Relaxed structures: Fm-3m Au(111) on P3121 GaAsO4(0001)

12 cells of Au(111) on 4 of GaAsO4(0001), with [11-2] along [11-20]; the film is strained by −2.2% and −2.2% in the plane and +2.9% along its normal. The learned potential PET-MAD placed the film on the substrate, for up to three pairs of terminations. DFT then relaxed up to 6 Å on each side of the interface, with the rest of the substrate held and the rest of the film rigid, and the same atoms of each slab alone.

The interface (As20Au60Ga20O80), relaxed in r2SCAN+rVV10:
180
Lattice="9.8516 0 0 -4.9258 8.5318 0 0 0 43.2" pbc="T T F"
O 6.333 0.177 6.634
O 3.401 0.291 6.735
O -1.092 4.409 6.656
O 5.836 4.569 6.726
Ga 4.884 1.26 7.1
Ga -2.512 5.527 7.144
O 3.991 2.813 7.309
O -3.387 7.112 7.282
As 4.757 4.163 7.984
As -2.621 8.44 7.969
O 7.693 2.402 8.161
As -1.06 3.64 8.213
O 0.313 6.691 8.164
As 1.415 7.931 8.201
O 1.198 1.102 8.372
O 3.653 5.365 8.364
O 5.53 0.827 8.892
O -1.85 5.084 8.919
O 0.428 3.595 9.016
O 2.881 7.892 9.03
O 5.507 3.79 9.432
O -1.879 8.075 9.428
Ga 1.314 2.188 9.88
Ga 6.362 2.224 9.888
Ga -1.047 6.506 9.888
Ga 3.776 6.475 9.861
O 3.01 2.49 10.517
O 5.469 6.768 10.525
O 7.967 2.643 10.644
O 0.563 6.896 10.643
O 0.49 1.626 11.424
O 2.954 5.91 11.406
O 5.454 1.761 11.492
O -1.933 6.029 11.49
As -1.092 1.891 11.907
As 3.834 1.891 11.907
As -3.555 6.157 11.907
As 1.371 6.157 11.907
O 3.218 0.372 12.32
O 8.143 0.372 12.32
O 0.755 4.638 12.32
O 5.681 4.638 12.32
O -1.329 2.879 13.264
O 3.597 2.879 13.264
O -3.792 7.145 13.264
O 1.134 7.145 13.264
Ga 2.199 0 13.811
Ga 7.125 0 13.811
Ga -0.264 4.266 13.811
Ga 4.662 4.266 13.811
O 1.134 1.387 14.357
O 6.06 1.387 14.357
O -1.329 5.652 14.357
O 3.597 5.652 14.357
O 0.755 3.894 15.301
O 5.681 3.894 15.301
O -1.708 8.16 15.301
O 3.218 8.16 15.301
As 1.371 2.375 15.715
As 6.297 2.375 15.715
As -1.092 6.641 15.715
As 3.834 6.641 15.715
O 2.995 2.601 16.128
O 7.921 2.601 16.128
O 0.532 6.867 16.128
O 5.458 6.867 16.128
O 0.634 1.676 17.071
O 5.559 1.676 17.071
O -1.829 5.941 17.071
O 3.097 5.941 17.071
Ga -1.099 1.904 17.618
Ga 3.826 1.904 17.618
Ga -3.562 6.17 17.618
Ga 1.363 6.17 17.618
O 3.158 0.289 18.165
O 8.084 0.289 18.165
O 0.695 4.555 18.165
O 5.621 4.555 18.165
O -1.287 2.972 19.109
O 3.639 2.972 19.109
O -3.75 7.238 19.109
O 1.176 7.238 19.109
As 2.184 0 19.522
As 7.11 0 19.522
As -0.279 4.266 19.522
As 4.647 4.266 19.522
O 6.087 1.264 19.95
O 3.624 5.53 19.95
O 1.196 1.291 19.973
O -1.267 5.557 19.973
O 5.667 3.973 20.836
O 3.204 8.239 20.836
O 0.675 3.977 20.882
O -1.788 8.243 20.882
Ga 1.49 2.43 21.384
Ga 6.317 2.364 21.402
Ga 3.854 6.63 21.402
Ga -0.973 6.696 21.384
O 8.102 2.435 21.842
O 5.639 6.701 21.842
O 3.199 2.769 21.875
O 0.736 7.035 21.875
O 0.618 1.762 22.952
O 5.521 1.877 22.976
O -1.845 6.028 22.952
O 3.058 6.143 22.976
As 8.723 1.893 23.315
As 3.901 2.203 23.328
As 6.26 6.158 23.315
As 1.438 6.468 23.328
O 3.196 0.682 23.666
O 0.733 4.948 23.666
O 8.391 0.463 24.027
O 5.928 4.729 24.027
Ga 1.504 0.747 24.401
O -1.33 3.185 24.4
Ga -0.959 5.013 24.401
O -3.793 7.451 24.4
O 3.542 3.269 24.545
O 1.079 7.535 24.545
Au 8.463 0.057 26.629
Au 6 4.323 26.629
Au 3.553 0.061 26.722
Au 1.074 1.492 26.687
Au 6.003 1.487 26.734
Au 3.56 2.911 26.745
Au 1.09 4.327 26.722
Au -1.389 5.758 26.687
Au 3.54 5.753 26.734
Au 1.097 7.177 26.745
Au -1.411 2.872 26.824
Au -3.873 7.138 26.825
Au 5.226 2.966 29.128
Au 2.763 7.232 29.128
Au 0.298 0.115 29.168
Au 5.217 0.104 29.16
Au 2.769 1.532 29.157
Au 7.69 1.524 29.172
Au 0.31 2.942 29.154
Au -2.165 4.38 29.168
Au 2.755 4.37 29.16
Au 0.306 5.798 29.156
Au 5.227 5.79 29.172
Au -2.153 7.208 29.154
Au 1.968 0.149 31.579
Au 6.894 0.149 31.579
Au -0.495 1.571 31.579
Au 4.431 1.571 31.579
Au 1.968 2.993 31.579
Au 6.894 2.993 31.579
Au -0.495 4.415 31.579
Au 4.431 4.415 31.579
Au -2.958 5.837 31.579
Au 1.968 5.837 31.579
Au -0.495 7.258 31.579
Au 4.431 7.258 31.579
Au 3.612 0.143 34.029
Au 8.538 0.143 34.029
Au 1.149 1.565 34.029
Au 6.075 1.565 34.029
Au -1.314 2.987 34.029
Au 3.612 2.987 34.029
Au 1.149 4.409 34.029
Au 6.075 4.409 34.029
Au -1.314 5.831 34.029
Au 3.612 5.831 34.029
Au -3.777 7.253 34.029
Au 1.149 7.253 34.029
Au 0.33 0.144 36.54
Au 5.256 0.144 36.54
Au 2.793 1.566 36.54
Au 7.719 1.566 36.54
Au 0.33 2.988 36.54
Au 5.256 2.988 36.54
Au -2.133 4.41 36.54
Au 2.793 4.41 36.54
Au 0.33 5.832 36.54
Au 5.256 5.832 36.54
Au -2.133 7.253 36.54
Au 2.793 7.253 36.54

The strained slab of Fm-3m Au(111) alone (Au60), relaxed in r2SCAN+rVV10:
60
Lattice="9.8516 0 0 -4.9258 8.5318 0 0 0 23.04" pbc="T T F"
Au 3.58 0.072 6.61
Au 8.506 0.072 6.61
Au 1.117 1.494 6.61
Au 6.043 1.494 6.61
Au -1.345 2.916 6.61
Au 3.58 2.916 6.61
Au 1.117 4.338 6.61
Au 6.043 4.338 6.61
Au -1.345 5.76 6.61
Au 3.58 5.76 6.61
Au -3.808 7.182 6.61
Au 1.117 7.182 6.61
Au 0.301 0.079 9.1
Au 5.227 0.079 9.1
Au 2.764 1.501 9.1
Au 7.69 1.501 9.1
Au 0.301 2.923 9.1
Au 5.227 2.923 9.1
Au -2.162 4.345 9.1
Au 2.764 4.345 9.1
Au 0.301 5.767 9.1
Au 5.227 5.767 9.1
Au -2.162 7.189 9.1
Au 2.764 7.189 9.1
Au 1.951 0.091 11.521
Au 6.877 0.091 11.521
Au -0.512 1.513 11.521
Au 4.414 1.513 11.521
Au 1.951 2.935 11.521
Au 6.877 2.935 11.521
Au -0.512 4.357 11.521
Au 4.414 4.357 11.521
Au -2.975 5.779 11.521
Au 1.951 5.779 11.521
Au -0.512 7.201 11.521
Au 4.414 7.201 11.521
Au 3.595 0.085 13.97
Au 8.521 0.085 13.97
Au 1.132 1.507 13.97
Au 6.058 1.507 13.97
Au -1.331 2.929 13.97
Au 3.595 2.929 13.97
Au 1.132 4.351 13.97
Au 6.058 4.351 13.97
Au -1.331 5.773 13.97
Au 3.595 5.773 13.97
Au -3.794 7.195 13.97
Au 1.132 7.195 13.97
Au 0.313 0.086 16.482
Au 5.239 0.086 16.482
Au 2.776 1.508 16.482
Au 7.702 1.508 16.482
Au 0.313 2.93 16.482
Au 5.239 2.93 16.482
Au -2.15 4.352 16.482
Au 2.776 4.352 16.482
Au 0.313 5.774 16.482
Au 5.239 5.774 16.482
Au -2.15 7.196 16.482
Au 2.776 7.196 16.482
